Relaxed point defects in AgHg2AlSe4 (I-42m)

Each is one defect in a periodic cell, named by the atoms that it adds and removes. Nearby atoms may have rearranged, and its site needn't be the most stable one. Unless it was free, the lattice is the bulk crystal's, which may come from another functional.

One interstitial H atom (Ag6Al6HHg12Se24, charge +1), loosely relaxed in HSE06:
49
Lattice="3.0326 -9.0979 -5.7746 3.0326 9.0979 -5.7746 9.0979 -3.0326 5.7746" pbc="T T T"
Hg 6.048 -3.063 -8.687
Se 7.244 1.225 -7.317
Se 7.439 -4.664 -7.103
Se 10.709 -1.459 -7.072
Se 4.614 -1.443 -7.126
Se 4.598 4.679 -7.071
H 7.995 2.04 -6.34
Al 6.025 -6.057 -5.784
Ag 9.022 -3.041 -5.776
Ag 15.132 -3.006 -5.755
Al 12.097 0.012 -5.793
Al 5.943 -0.074 -5.713
Se 7.474 -7.42 -4.459
Se 4.667 -4.61 -4.457
Se 10.699 -4.631 -4.473
Se 4.635 7.474 -4.451
Se 7.428 -1.413 -4.442
Se 13.474 -1.404 -4.447
Se 4.598 1.398 -4.435
Se 10.667 1.38 -4.446
Se 7.376 4.629 -4.415
Hg 2.856 -5.841 -3.051
Hg 6.276 -9.225 -3.022
Hg 9.157 -6.082 -2.897
Hg 12.072 -3.045 -2.862
Hg 2.967 -0.016 -2.877
Hg 9.046 -0.035 -2.868
Hg 12.066 3.038 -2.883
Hg 9.08 6.021 -2.906
Hg 6.017 -2.993 -2.834
Hg 6.004 2.95 -2.82
Se 7.757 -4.377 -1.4
Se 10.495 -7.699 -1.315
Se 4.414 -1.591 -1.297
Se 10.505 -1.593 -1.31
Se 1.592 1.624 -1.311
Se 7.695 1.625 -1.309
Se 10.496 4.457 -1.301
Ag 12.088 -6.05 0.007
Al 3.015 -3.019 -0.008
Al 9.1 -2.997 0.008
Ag 6.06 0.028 0.01
Ag 12.092 0.018 0.028
Al 9.086 3.049 0.012
Ag 6.387 -5.671 0.35
Se 10.461 -4.446 1.334
Se 7.653 -1.631 1.327
Se 10.457 1.623 1.342
Hg 9.064 -0.031 2.892

One interstitial H atom (Ag6Al6HHg12Se24, atomic moments summing to 0.6 μB), loosely relaxed in HSE06:
49
Lattice="3.0326 -9.0979 -5.7746 3.0326 9.0979 -5.7746 9.0979 -3.0326 5.7746" pbc="T T T"
Hg 6.06 -3.047 -8.685
Se 7.225 1.214 -7.291
Se 7.425 -4.673 -7.105
Se 4.597 -1.455 -7.129
Se 10.695 -1.468 -7.07
Se 4.59 4.666 -7.072
H 7.993 2.026 -6.342
Al 6.017 -6.067 -5.791
Ag 9.012 -3.056 -5.773
Ag 15.12 -3.023 -5.751
Al 12.09 -0.004 -5.796
Al 6.035 6.07 -5.787
Al 5.917 -0.1 -5.705
Se 7.478 -7.409 -4.466
Se 4.68 -4.602 -4.468
Se 10.71 -4.627 -4.482
Se 10.677 1.38 -4.451
Se 4.647 7.482 -4.453
Se 7.438 -1.402 -4.447
Se 13.488 -1.393 -4.447
Se 4.607 1.402 -4.436
Se 7.386 4.635 -4.429
Hg 6.263 -9.187 -3
Hg 2.894 -5.842 -3.033
Hg 9.174 -6.067 -2.898
Hg 12.083 -3.026 -2.868
Hg 2.977 -0.001 -2.873
Hg 9.061 -0.014 -2.856
Hg 12.083 3.053 -2.885
Hg 9.09 6.038 -2.899
Hg 6.029 -2.975 -2.838
Hg 6.021 2.977 -2.821
Se 7.752 -4.379 -1.405
Se 10.484 -7.713 -1.316
Se 4.4 -1.603 -1.301
Se 10.498 -1.603 -1.309
Se 1.578 1.613 -1.309
Se 7.675 1.612 -1.301
Se 10.484 4.442 -1.304
Ag 12.077 -6.066 0.006
Al 9.095 -3.003 0.003
Ag 6.039 0.011 0.023
Ag 12.084 0.008 0.031
Al 9.076 3.037 0.005
Ag 6.396 -5.674 0.355
Se 10.471 -4.437 1.325
Se 7.661 -1.629 1.322
Se 10.463 1.631 1.334
Hg 9.077 -0.013 2.889

One interstitial H atom (Ag6Al6HHg12Se24, charge -1), relaxed in HSE06:
49
Lattice="3.0326 -9.0979 -5.7746 3.0326 9.0979 -5.7746 9.0979 -3.0326 5.7746" pbc="T T T"
Hg 5.94 -2.908 -8.504
Se 7.499 1.412 -7.386
Se 10.705 -1.391 -7.178
Se 4.668 4.603 -7.165
Se 7.467 -4.633 -7.115
Se 4.845 -1.204 -6.9
Ag 3.097 -2.883 -5.892
Ag 8.993 2.926 -5.863
Al 6.08 -6.049 -5.801
Ag 9.187 -3.085 -5.814
Al 6.049 6.012 -5.808
Al 6.512 0.457 -5.39
Se 7.514 -7.464 -4.514
Se 4.63 -4.642 -4.531
Se 7.483 -1.56 -4.46
Se 13.43 -1.485 -4.5
Se 10.671 1.342 -4.483
Se 4.492 1.424 -4.461
H 7.452 1.424 -4.482
Se 7.425 4.598 -4.475
Se 4.601 7.379 -4.508
Se 10.757 -4.649 -4.397
Hg 6.065 -9.169 -3.082
Hg 2.96 -6.1 -3.081
Hg 9.079 -6.062 -2.882
Hg 6.042 -3.119 -2.878
Hg 2.983 -0.067 -2.902
Hg 9.027 -0.114 -2.915
Hg 5.956 2.949 -2.9
Hg 12.056 2.933 -2.9
Hg 9.028 5.991 -2.914
Hg 12.21 -3.148 -2.706
Se 10.517 -7.67 -1.304
Se 7.671 -4.476 -1.28
Se 4.428 -1.66 -1.335
Se 10.497 -1.644 -1.295
Se 1.627 1.61 -1.316
Se 7.697 1.619 -1.336
Se 10.477 4.402 -1.336
Al 9.075 -9.106 -0.036
Al 9.089 -3.041 0.018
Ag 6.105 -0.049 -0.043
Ag 12.044 0.093 -0.016
Al 9.073 3.015 0.023
Ag 12.105 6.044 -0.019
Se 10.445 -4.499 1.331
Se 7.678 -1.657 1.357
Se 10.494 1.671 1.394
Hg 9.085 -0.012 2.906
